Relaxed structures: Mg3NiIn3Ge2

One point defect at a time was put into Mg3NiIn3Ge2: Ge-on-Mg antisite; In vacancy. The perfect cell has 27 atoms. Its lattice was held, and the atoms relaxed.

Mg3NiIn3Ge2 (P31m), relaxed in r2SCAN:
{"group": "P31m", "cell": {"a": 7.2, "c": 3.955}, "sites": [["Ge", "2b", "1/3", "2/3", 0.4996], ["In", "3c", 0, 0.7517, 0.5002], ["Mg", "3c", 0, 0.3877, 0.9999], ["Ni", "1a", 0, 0, 0.0003]]}

Mg3NiIn3Ge2 (P31m), relaxed in PBEsol:
{"group": "P31m", "cell": {"a": 7.253, "c": 3.866}, "sites": [["Ge", "2b", "1/3", "2/3", 0.5002], ["In", "3c", 0, 0.2487, 0.4999], ["Mg", "3c", 0, 0.6125, 0.0001], ["Ni", "1a", 0, 0, 0.9997]]}

A neutral Ge-on-Mg antisite in Mg3NiIn3Ge2 (P31m), 27-atom cell, relaxed in r2SCAN:
27
Lattice="7.1996 0 3.9548 -3.5998 6.2351 3.9548 -3.5998 -6.2351 3.9548" pbc="T T T"
In -0.894 -1.539 1.972
In 1.78 0.005 1.972
In -0.901 1.561 1.959
Mg -2.21 -3.815 3.952
Mg 1.399 -2.424 3.954
Mg -2.791 0.034 3.952
Ni 0 -0.001 3.954
Mg 4.408 0.006 3.952
Mg 1.366 2.434 3.952
Mg -2.194 3.8 3.964
Ge 0.006 -4.163 5.944
Ge -3.617 -2.07 5.902
Ge 3.602 -2.087 5.944
In -0.91 -1.572 5.88
In 1.816 0.002 5.88
Ge -3.572 2.088 5.948
Ge 3.601 2.098 5.902
Ge -0.022 4.137 5.948
In -5.392 0.014 5.993
In -0.873 1.513 5.969
In 2.684 4.677 5.993
Ni 3.591 -6.22 7.907
Ge 1.282 -2.221 7.907
Mg -2.774 -0.068 7.914
Ni 0.055 -0.096 7.913
Mg 1.446 2.368 7.914
In -0.887 1.537 9.866

A neutral Ge-on-Mg antisite in Mg3NiIn3Ge2 (P31m), 27-atom cell, relaxed in PBEsol:
27
Lattice="7.253 0 3.8655 -3.6265 6.2813 3.8655 -3.6265 -6.2813 3.8655" pbc="T T T"
Ni -0.004 0.006 0.006
In -0.909 -1.561 1.942
In 1.806 0.007 1.942
In -0.908 1.572 1.909
Mg -2.817 0.096 3.848
Mg 1.325 2.488 3.848
Mg -2.187 -3.874 3.873
Mg 1.411 -2.444 3.889
Ni -0.007 0.011 3.863
Mg 4.448 -0.043 3.873
Mg -2.204 3.817 3.866
Ge -3.667 -2.091 5.672
In -0.935 -1.578 5.736
In 1.834 0.021 5.736
Ge 3.644 2.13 5.672
Ge -3.595 2.102 5.825
Ge -0.023 4.164 5.825
Ge 0.025 -4.175 5.884
Ge 3.604 -2.109 5.884
In -5.43 0.007 5.858
In -0.881 1.526 5.859
In 2.709 4.706 5.858
Ge 1.299 -2.249 7.716
Mg -2.809 -0.079 7.737
Ni 0.058 -0.101 7.732
Mg 1.473 2.393 7.737
In -0.889 1.539 9.633

A neutral In vacancy in Mg3NiIn3Ge2 (P31m), 27-atom cell, relaxed in r2SCAN:
26
Lattice="7.1996 0 3.9548 -3.5998 6.2351 3.9548 -3.5998 -6.2351 3.9548" pbc="T T T"
In -0.909 -1.359 1.97
In 1.632 0.108 1.97
Mg -2.684 0.156 3.942
Mg 1.207 2.402 3.942
Mg -2.147 3.718 3.897
Mg -2.368 -3.841 3.976
Mg 1.366 -2.367 3.976
Mg 4.511 0.13 3.976
Ni 0.026 -0.044 4.079
Ge -0.004 -4.162 5.864
Ge -3.636 -2.232 5.923
Ge 3.606 -2.078 5.864
In -5.312 -0.027 5.852
Ge 3.751 2.033 5.923
In 2.679 4.587 5.852
In -0.939 -1.573 5.997
In 1.832 0.026 5.997
In -0.912 1.58 5.994
Ge -3.64 2.183 6.036
Ge -0.071 4.243 6.036
Mg 1.475 -2.555 7.95
Mg -2.843 -0.051 7.899
Ni 0.015 -0.026 7.917
Mg 1.465 2.437 7.899
In -0.872 1.51 9.839
Ni 0.068 -0.117 11.712

A neutral In vacancy in Mg3NiIn3Ge2 (P31m), 27-atom cell, relaxed in PBEsol:
26
Lattice="7.253 0 3.8655 -3.6265 6.2813 3.8655 -3.6265 -6.2813 3.8655" pbc="T T T"
In -0.923 -1.359 1.924
In 1.639 0.12 1.924
Mg -2.517 -3.867 3.873
Mg 1.328 -2.3 3.883
Mg -2.704 0.16 3.882
Mg 4.607 0.246 3.873
Mg 1.213 2.422 3.882
Mg -2.174 3.765 3.869
Ni 0.002 -0.003 3.999
Ge -0.023 -4.209 5.533
Ge 3.656 -2.085 5.533
In -5.347 -0.048 5.733
In 2.715 4.606 5.733
Ge -3.685 -2.26 5.798
In -0.956 -1.612 5.835
In 1.874 0.022 5.835
Ge 3.799 2.062 5.798
In -0.926 1.603 5.917
Ge -3.689 2.184 6.095
Ge -0.047 4.286 6.095
Mg 1.481 -2.566 7.712
Mg -2.862 -0.191 7.732
Ni 0.041 -0.072 7.723
Mg 1.596 2.383 7.732
In -0.884 1.532 9.541
Ni 0.061 -0.106 11.432
